Relaxed crystal structures

VMn4H5 (I4/m), relaxed in r2SCAN:
{"group": "I4/m", "cell": {"a": 6.253, "c": 3.879}, "sites": [["V", "2a", 0, 0, 0], ["Mn", "8h", 0.2007, 0.3965, 0], ["H", "2b", 0, 0, 0.5], ["H", "8h", 0.3161, 0.1127, 0]]}

Cr2Mn3H5 (P-3m1), relaxed in r2SCAN:
{"group": "P-3m1", "cell": {"a": 2.783, "c": 11.166}, "sites": [["Mn", "1a", 0, 0, 0], ["Mn", "2d", "1/3", "2/3", 0.1987], ["Cr", "2d", "1/3", "2/3", 0.6011], ["H", "2d", "1/3", "2/3", 0.8994], ["H", "2c", 0, 0, 0.2983], ["H", "1b", 0, 0, 0.5]]}

Cr2Mn3H5 (C2/m), relaxed in r2SCAN:
{"group": "I2/m", "cell": {"a": 6.24, "b": 3.788, "c": 6.033, "beta": 88.96}, "sites": [["Mn", "2a", 0, 0, 0], ["Mn", "4i", 0.2031, 0, 0.3904], ["Cr", "4i", 0.6026, 0, 0.2003], ["H", "2b", 0, 0.5, 0], ["H", "4i", 0.268, 0, 0.0882], ["H", "4i", 0.9011, 0, 0.289]]}

Li2MnN2 (Ibam), relaxed in r2SCAN:
{"group": "Ibam", "cell": {"a": 4.888, "b": 8.373, "c": 4.894}, "sites": [["Mn", "4a", 0, 0, 0.25], ["Li", "8g", 0, 0.3093, 0.25], ["N", "8j", 0.186, 0.1192, 0]]}

Li2MnN2 (P42/nmc), relaxed in r2SCAN:
{"group": "P4_2/nmc", "origin": 1, "cell": {"a": 3.242, "c": 9.071}, "sites": [["Mn", "2a", 0, 0, 0], ["Li", "4c", 0, 0, 0.2878], ["N", "4d", 0, 0.5, 0.1068]]}

Cr2Mn3H5 (I4/mmm), relaxed in r2SCAN:
{"group": "I4/mmm", "cell": {"a": 2.739, "c": 18.87}, "sites": [["Mn", "2a", 0, 0, 0], ["Mn", "4e", 0, 0, 0.2003], ["Cr", "4e", 0, 0, 0.3993], ["H", "2b", 0, 0, 0.5], ["H", "4e", 0, 0, 0.0999], ["H", "4e", 0, 0, 0.3008]]}

Cr5Mn4FeH10 (P4/m), relaxed in r2SCAN:
{"group": "P4/m", "cell": {"a": 6.108, "c": 3.777}, "sites": [["Fe", "1a", 0, 0, 0], ["Mn", "4j", 0.2006, 0.3984, 0], ["Cr", "1d", 0.5, 0.5, 0.5], ["Cr", "4k", 0.2971, 0.101, 0.5], ["H", "1c", 0.5, 0.5, 0], ["H", "4j", 0.2914, 0.0973, 0], ["H", "1b", 0, 0, 0.5], ["H", "4k", 0.2031, 0.405, 0.5]]}

Cr2Mn3H5 (P4/m), relaxed in r2SCAN:
{"group": "P4/m", "cell": {"a": 6.115, "c": 3.782}, "sites": [["Mn", "1a", 0, 0, 0], ["Mn", "4j", 0.2009, 0.4001, 0], ["Mn", "1d", 0.5, 0.5, 0.5], ["Cr", "4k", 0.3005, 0.0968, 0.5], ["H", "1c", 0.5, 0.5, 0], ["H", "4j", 0.3013, 0.1, 0], ["H", "1b", 0, 0, 0.5], ["H", "4k", 0.1945, 0.3938, 0.5]]}

Cr4TcMn5H10 (P4/m), relaxed in r2SCAN:
{"group": "P4/m", "cell": {"a": 6.31, "c": 3.919}, "sites": [["Mn", "1a", 0, 0, 0], ["Mn", "4j", 0.2016, 0.3922, 0], ["Tc", "1d", 0.5, 0.5, 0.5], ["Cr", "4k", 0.2989, 0.1005, 0.5], ["H", "1c", 0.5, 0.5, 0], ["H", "4j", 0.2663, 0.0687, 0], ["H", "1b", 0, 0, 0.5], ["H", "4k", 0.2166, 0.4083, 0.5]]}

Cr4TcMn5H10 (P4/mmm), relaxed in r2SCAN:
{"group": "P4/mmm", "cell": {"a": 2.764, "c": 18.999}, "sites": [["Tc", "1a", 0, 0, 0], ["Mn", "2h", 0.5, 0.5, 0.1016], ["Cr", "2g", 0, 0, 0.2026], ["Mn", "2h", 0.5, 0.5, 0.3004], ["Cr", "2g", 0, 0, 0.4012], ["Mn", "1d", 0.5, 0.5, 0.5], ["H", "1c", 0.5, 0.5, 0], ["H", "2g", 0, 0, 0.1034], ["H", "2h", 0.5, 0.5, 0.2022], ["H", "2g", 0, 0, 0.3009], ["H", "2h", 0.5, 0.5, 0.4005], ["H", "1b", 0, 0, 0.5]]}
